Relaxed structures: amorphous As17Si11.5Se71.5

A learned potential made each cell by melting and quenching, and set its density. DFT then relaxed only the atoms.

A cell of the glass (As14Se58Si9), relaxed in r2SCAN-D3:
81
Lattice="13.667 0 0 0 13.667 0 0 0 13.667" pbc="T T T"
Se 12.914 0.399 0.161
Se 3.097 10.989 0.188
Se 7.834 2.913 0.294
Si 8.793 4.968 0.345
Se 6.967 6.331 0.408
Se 9.655 12.932 0.565
As 2.697 0.867 0.668
As 12.65 3.794 0.652
Se 4.68 2.25 0.934
Se 3.766 7.554 1.075
Se 4.297 12.806 1.116
Se 13.46 5.923 1.535
As 9.547 2.421 1.911
Se 4.017 4.214 1.947
As 3.48 9.654 2.14
Se 9.868 4.832 2.344
Se 13.589 2.638 2.62
Se 10.545 12.21 2.604
Se 1.166 9.447 2.893
Se 9.123 10.274 2.937
Se 7.899 1.714 3.484
Si 0.062 4.73 3.458
Se 8.143 7.549 3.823
Se 1.48 13.299 4.101
Se 3.516 3.548 4.201
As 10.219 8.682 4.334
Si 1.347 11.037 4.517
Se 12.904 0.255 4.656
Se 1.903 5.164 4.744
Se 4.876 7.104 4.867
As 9.614 1.143 5.049
Se 12.174 5.328 5.023
Se 3.372 10.555 5.482
Se 4.977 0.481 5.566
As 6.783 8.382 5.644
Se 13.056 10.512 5.599
As 5.946 5.174 5.904
Se 8.54 12.875 6.032
Se 9.226 3.244 6.128
Se 9.645 9.732 6.47
As 12.942 3.649 6.609
Se 12.591 12.615 6.558
Si 3.969 12.399 6.67
Si 6.627 13.518 7.031
Se 7.339 6.668 7.273
Se 3.466 2.928 7.611
Se 12.543 7.394 7.602
Se 10.843 3.361 7.806
Se 5.753 11.576 7.851
Se 4.87 4.829 8
Se 2.364 13.3 7.999
As 10.364 8.314 8.307
Se 0.252 4.895 8.438
Se 6.962 1.508 8.587
Se 1.428 11.274 8.753
Se 1.79 3.243 9.176
Se 9.873 12.602 9.253
As 13.523 8.41 9.559
Se 11.622 9.89 9.681
Se 7.971 9.558 9.827
Si 8.201 0.299 10.064
Se 13.019 0.81 10.083
Se 4.297 9.191 10.31
Se 2.687 10.818 10.684
Se 7.401 7.493 10.824
Si 11.036 0.034 10.917
Se 3.248 7.162 10.99
Se 9.53 1.685 11.299
Se 6.679 12.78 11.284
As 10.643 7.164 11.366
Se 13.032 6.977 11.483
As 8.262 11.061 11.832
Se 2.53 0.518 11.915
Si 0.397 1.299 12.073
Se 10.166 4.928 12.17
Se 0.742 3.486 12.661
As 11.551 12.329 12.838
Se 2.166 7.613 12.974
Si 7.867 8.096 12.978
Se 10.094 8.464 13.334
Se 6.767 10.019 13.407

A cell of the glass (As14Se58Si9), relaxed in r2SCAN-D3:
81
Lattice="13.667 0 0 0 13.667 0 0 0 13.667" pbc="T T T"
As 0.041 10.42 0.153
Se 2.261 0.56 0.631
Se 9.688 7.931 0.65
Se 2.589 8.668 0.766
Se 3.95 2.178 0.853
Se 0.832 5.663 1.025
Se 6.852 13.475 0.975
Se 6.154 8.502 1.361
Se 10.845 10.888 1.921
Se 5.152 10.504 2.01
Si 2.291 6.923 2.246
Se 12.922 9.811 2.348
As 5.288 0.962 2.432
Se 4.138 5.574 2.504
Se 7.057 11.805 2.566
As 9.379 6.654 2.706
Se 12.551 0.656 2.841
Se 6.581 2.907 3.039
Se 11.337 2.661 3.171
Se 5.83 7.091 3.195
Se 11.602 6.199 3.566
Se 1.49 3.196 3.942
Se 9.211 8.611 4.12
Se 1.373 7.629 4.203
Se 8.777 0.304 4.817
As 3.19 9.082 4.902
Si 7.48 2.15 4.992
Se 13.169 0.153 5.06
As 3.697 2.579 5.086
Se 1.961 11.139 5.196
As 10.53 1.949 5.328
As 11.183 7.804 5.33
Se 8.939 3.801 5.5
Si 0.693 2.044 5.668
Se 13.521 10.333 5.791
As 3.687 4.966 6.037
Se 6.059 5.476 5.978
Se 5.99 1.802 6.728
Se 2.51 1.378 6.837
Se 13.077 3.604 6.846
Se 10.22 6.474 7.093
Se 3.196 8.172 7.141
Se 5.329 9.068 7.776
As 6.242 4.026 7.874
Se 0.254 7.194 7.884
As 0.264 9.608 8.062
Se 3.942 4.366 8.389
Se 11.46 0.544 8.647
Se 11.57 9.618 8.565
Se 13.308 12.758 8.609
Se 8.092 9.703 8.726
Si 12.452 2.611 8.796
As 11.706 7.231 8.856
As 8.04 12.101 9.08
Se 10.639 3.836 9.491
Si 5.006 10.131 9.825
Se 5.871 12.236 10.134
Se 0.443 2.743 10.345
Se 7.795 1.97 10.392
Se 2.815 10.367 10.392
Se 8.991 6.988 10.742
As 2.496 12.762 10.657
Si 7.863 8.971 10.896
Se 9.589 12.115 10.9
Se 0.139 12.409 10.9
Se 5.686 2.678 11.103
Se 2.284 6.467 11.247
As 5.865 5.115 11.366
Se 5.687 8.641 11.465
Si 10.81 3.233 11.704
Se 12.693 1.97 12.082
Se 3.671 4.872 12.344
Se 13.191 8.447 12.279
Se 9.081 1.891 12.378
Se 8.628 10.553 12.358
Si 9.083 6.242 12.915
Se 3.075 12.453 12.995
Se 11.008 5.006 13.107
Si 1.261 7.301 13.118
Se 7.09 5.27 13.489
Se 11.8 11.913 13.665

A cell of the glass (As14Se59Si10), relaxed in r2SCAN-D3:
83
Lattice="13.7724 0 0 0 13.7724 0 0 0 13.7724" pbc="T T T"
Si 0.164 5.274 0.683
As 12.669 1.975 1.004
Se 4.542 1.208 1.168
Se 1.941 6.624 1.268
As 10.646 6.135 1.436
Se 9.277 3.056 1.507
Se 7.079 3.914 1.487
Se 11.134 8.503 1.761
Se 0.068 0.26 2.221
Se 3.212 2.734 2.275
Se 12.569 5.064 2.469
Se 7.944 9.721 2.595
Se 9.159 6.099 3.35
Se 5.347 11.594 3.314
Se 8.168 13.725 3.302
Si 9.562 8.335 3.38
Si 9.205 1.953 3.523
Se 0.242 10.481 3.486
Si 12.438 0.136 4.035
Se 4.568 3.751 3.992
Se 11.09 12.048 4.139
Se 5.224 7.853 4.208
Se 11.38 2.142 4.271
Se 2.278 9.704 4.337
As 6.534 9.862 4.548
As 3.294 11.893 4.515
As 6.59 0.818 4.958
Se 7.923 2.872 5.162
Se 2.621 3.884 5.336
Se 9.976 9.072 5.503
As 12.918 11.208 5.491
Se 2.13 6.156 5.606
Se 12.167 5.875 5.763
Se 0.008 13.488 5.812
Se 5.695 6.953 6.314
Se 4.382 11.69 6.648
Si 10.678 7.227 6.682
As 9.55 0.335 6.774
Se 0.055 3.045 7.15
Se 7.239 13.547 7.054
As 3.615 6.384 7.477
Se 8.9 6.074 7.601
Se 3.677 1.925 7.899
Se 2.439 12.044 7.933
Se 10.426 12.115 7.925
As 13.54 5.304 7.952
Se 2.86 8.599 8.107
Se 10.138 2.168 8.229
Se 11.455 8.258 8.612
Si 1.655 2.711 8.779
Si 3.095 0.128 9.142
Si 10.341 6.403 9.334
Se 11.868 4.77 9.665
As 1.182 8.076 9.751
Se 6.857 4.121 9.914
Se 1.732 4.605 9.896
Se 11.528 12.819 9.859
Se 0.455 10.409 9.973
Se 1.138 0.833 10.054
Si 10.397 1.152 10.207
Se 5.577 9.808 10.283
Se 5.588 6.045 10.417
Se 4.787 13.382 10.557
Se 9.091 10.291 10.695
As 3.845 11.217 11.141
Se 8.552 0.347 11.232
Se 9.265 6.659 11.335
Se 11.969 2.266 11.419
Se 8.651 4.375 11.417
Se 2.652 7.91 11.672
Se 12.83 9.939 11.801
As 9.977 12.189 11.813
As 7.168 9.742 12.104
Se 5.727 6.154 12.723
Se 13.018 6.511 12.758
Se 12.397 0.446 12.918
Se 6.696 11.831 13.23
Si 1.06 7.799 13.291
Se 4.477 11.174 13.48
As 5.943 2.671 13.556
Se 4.337 4.487 13.602
Se 0.746 3.177 13.732
Se 0.396 9.956 13.758

A cell of the glass (As14Se58Si9), relaxed in r2SCAN-D3:
81
Lattice="13.667 0 0 0 13.667 0 0 0 13.667" pbc="T T T"
Se 2.209 9.881 0.041
Se 8.927 3.088 0.248
Se 6.91 4.348 0.329
As 5.902 11.817 0.576
Se 1.111 4.63 0.838
Si 2.154 2.592 0.887
Si 3.817 8.577 0.999
Se 0.703 0.845 1.335
Se 3.81 12.88 1.317
Se 5.811 9.574 1.496
Se 12.865 7.979 1.613
Si 1.08 9.27 1.95
As 11.712 3.002 2.106
Se 11.193 9.521 2.233
Se 10.817 0.752 2.467
Se 3.54 2.784 2.659
Se 2.658 7.86 2.844
Si 4.498 0.7 2.893
Se 6.726 1.199 2.949
Se 0.593 11.099 3.211
Se 10.444 4.463 3.589
Se 13.563 3.017 3.666
Se 12.236 0.131 4.26
As 12.353 10 4.265
As 4.72 5.548 4.464
Se 5.651 7.78 4.465
Se 6.936 4.597 4.571
As 4.709 11.373 4.614
Se 7.097 11.814 4.827
Se 3.733 13.57 4.925
Se 11.025 11.933 4.974
Se 13.244 6.361 5.077
As 7.728 6.789 5.185
As 6.82 0.505 5.286
As 12.155 4.206 5.259
Se 9.12 1.085 5.682
Se 3.652 3.169 6.659
Se 4.012 5.414 6.782
Se 9.831 9.566 6.904
Se 4.377 10.459 6.861
Se 0.69 12.142 7.067
Se 1.514 8.424 7.21
Se 7.501 9.273 7.157
Si 13.657 6.71 7.279
Se 7.321 6.964 7.586
Se 6.84 3.029 7.748
Se 12.06 1.367 7.835
As 8.647 1.483 8.025
As 13.502 10 7.959
Se 0.691 4.835 8.371
Se 10.448 11.298 8.408
Se 4.11 12.185 8.368
Se 10.516 2.965 8.496
Se 11.787 7.256 8.493
Se 6.296 13.225 8.696
Si 0.458 12.725 9.243
As 5.502 1.784 9.317
Se 2.088 0.606 9.652
Se 12.116 0.014 9.811
As 12.503 5.369 9.857
Se 0.548 10.681 10.222
Se 3.97 8.592 10.319
Se 5.356 5.185 10.512
As 5.907 10.088 10.546
Se 10.219 10.385 10.546
Se 8.919 5.19 10.987
Se 6.977 1.87 11.261
Se 8.554 11.998 11.264
Se 13.4 2.951 11.582
Si 5.227 7.222 11.598
Si 1.338 1.355 11.664
Si 6.992 4.129 11.704
Se 13.484 6.592 11.695
Se 7.153 8.409 11.757
As 1.326 4.758 12.097
Se 4.93 11.746 12.078
Se 3.257 2.181 12.597
Se 10.31 4.666 12.864
Se 0.538 13.318 12.952
Se 8.874 12.422 13.433
Se 4.229 6.595 13.558

A cell of the glass (As14Se58Si9), relaxed in r2SCAN-D3:
81
Lattice="13.667 0 0 0 13.667 0 0 0 13.667" pbc="T T T"
Se 9.595 2.337 0.315
Se 5.983 0.616 0.549
Se 8.793 7.117 0.701
Se 7.834 5.004 1.236
Se 5.551 5.17 1.281
Se 5.775 11.124 1.262
Se 10.759 11.117 1.503
Se 12.54 8.321 1.915
Se 1.177 5.478 2.741
Se 12.215 1.678 2.828
Se 9.223 12.308 2.81
Se 6.453 9.529 2.861
Se 10.997 5.34 3.092
Si 12.916 6.542 3.336
As 11.756 10.01 3.419
Se 2.74 8.66 3.513
Se 4.934 5.152 3.611
Se 2.629 11.916 3.741
Si 8.292 10.497 3.885
Se 2.074 1.855 4.04
Si 11.274 3.316 4.119
Se 9.788 8.787 4.134
Se 6.464 6.595 4.616
Si 13.56 1.536 4.676
Se 9.144 2.687 4.66
As 2.022 6.678 4.674
Se 5.265 0.357 5.004
As 2.918 0.016 5.366
Se 13.402 7.261 5.427
As 2.578 10.139 5.376
Se 13.425 13.18 5.756
Se 12.728 3.289 5.9
Se 7.949 11.291 6.013
As 10.353 11.725 6.125
Se 4.896 9.816 6.187
Se 9.253 4.263 6.439
As 6.996 5.146 6.478
Se 3.191 4.572 6.908
As 5.876 13.611 7.299
Se 10.098 0.024 7.439
Se 9.937 7.135 7.714
Se 7.58 7.08 7.814
Se 11.311 10.225 7.82
As 12.433 0.175 7.904
Se 2.346 7.778 8.117
Se 5.715 2.164 8.188
As 3.355 2.539 8.231
Se 4.211 6.247 8.167
Si 4.647 10.56 8.306
Se 3.866 12.713 8.345
Se 12.798 11.716 8.949
Se 6.693 10.556 9.375
Se 12.753 7.189 9.608
Se 3.1 9.394 9.596
Se 13.342 4.895 9.74
Si 10.474 7.026 9.931
Se 3.447 3.45 10.442
Se 11.333 1.442 10.743
As 0.012 1.947 10.717
Se 1.235 13.575 10.958
Se 9.639 5.234 11.054
As 4.815 1.621 11.228
Se 9.633 8.742 11.187
Se 5.856 11.695 11.302
Se 6.989 2.778 11.402
Se 6.322 6.796 11.503
Si 0.447 5.01 11.932
Se 0.542 9.368 12.019
Se 2.437 6.077 12.13
Si 8.529 6.948 12.118
Se 8.859 13.13 12.231
Se 0.341 2.926 12.866
Se 2.112 10.899 12.942
As 10.895 0.564 12.95
Si 7.792 1.369 12.954
Se 5.312 8.309 13.027
As 6.824 10.154 12.962
Se 12.816 6.311 13.242
Se 0.842 12.796 13.185
Se 4.173 1.957 13.516
As 1.162 7.631 13.548

A cell of the glass (As14Se59Si10), relaxed in r2SCAN-D3:
83
Lattice="13.7724 0 0 0 13.7724 0 0 0 13.7724" pbc="T T T"
Se 3.199 1.037 0.138
Se 0.035 10.343 0.1
As 8.618 10.558 0.091
As 0.235 7.936 0.239
As 2.677 7.925 0.37
Se 13.432 1.858 0.647
Se 2.517 5.568 0.866
Se 7.531 3.771 1.268
Se 9.475 2.688 2.031
Se 3.94 13.501 1.956
Si 0.633 10.162 2.308
Se 12.555 5.07 2.543
Se 2.598 8.987 2.55
Se 12.818 2.714 2.727
Se 11.02 12.826 2.73
Se 9.269 6.712 2.915
Se 0.701 12.226 3.301
Se 12.619 9.314 3.452
Se 7.373 12.297 3.486
Se 4.509 2.708 3.685
As 2.938 0.905 3.85
Se 6.497 8.79 3.777
As 10.655 5.068 4.035
Si 9.296 13.391 4.131
Se 8.904 1.868 4.181
As 12.317 11.552 4.329
Se 6.627 5.138 4.365
Se 1.789 5.181 4.692
Si 7.595 10.468 4.828
As 7.889 7.103 4.862
Se 9.754 9.877 5.284
Si 3.584 3.942 5.384
Se 2.185 10.169 5.493
Se 4.243 13.418 5.503
Se 11.52 6.61 5.721
Se 5.331 5.039 6.372
Se 9.816 13.422 6.353
Se 12.681 3.15 6.549
Si 2.655 12.155 6.52
Si 0.923 4.236 6.591
Se 3.705 8.721 6.624
Se 2.565 2.676 6.99
Se 6.944 10.919 6.989
Se 0.726 13.206 7.232
Si 11.475 4.986 7.306
As 9.334 11.244 7.295
Se 9.319 4.514 7.762
Se 0.917 5.95 8.1
Se 7.162 1.695 8.282
Se 0.679 9.218 8.716
Si 2.984 9.291 8.688
Se 3.52 11.671 8.679
Se 9.325 2.204 8.946
Se 7.658 7.627 8.878
Se 12.556 5.807 9.149
Si 1.393 12.562 9.317
Se 5.115 4.504 9.694
Se 10.071 13.391 9.885
As 5.801 2.212 10.238
Se 3.958 8.129 10.3
Se 0.247 10.895 10.321
As 8.04 5.821 10.429
As 6.422 8.809 10.62
Se 6.493 12.487 10.631
Se 1.615 0.548 10.697
Se 10.242 6.634 11.199
Si 8.703 12.4 11.289
Se 12.012 3.28 11.379
Se 2.068 3.749 11.481
Se 9.289 10.181 11.557
Se 7.674 2.451 11.718
Se 4.161 4.893 11.795
Se 0.438 7.06 11.804
Se 6.776 7.029 12.184
Se 3.447 11.389 12.376
Se 10.853 4.976 12.673
Se 11.628 1.558 12.902
As 5.608 12.389 12.886
As 1.826 13.092 12.854
As 0.704 4.957 13.019
Se 8.715 12.949 13.538
Se 6.207 10.211 13.731
Se 6.414 2.214 13.751
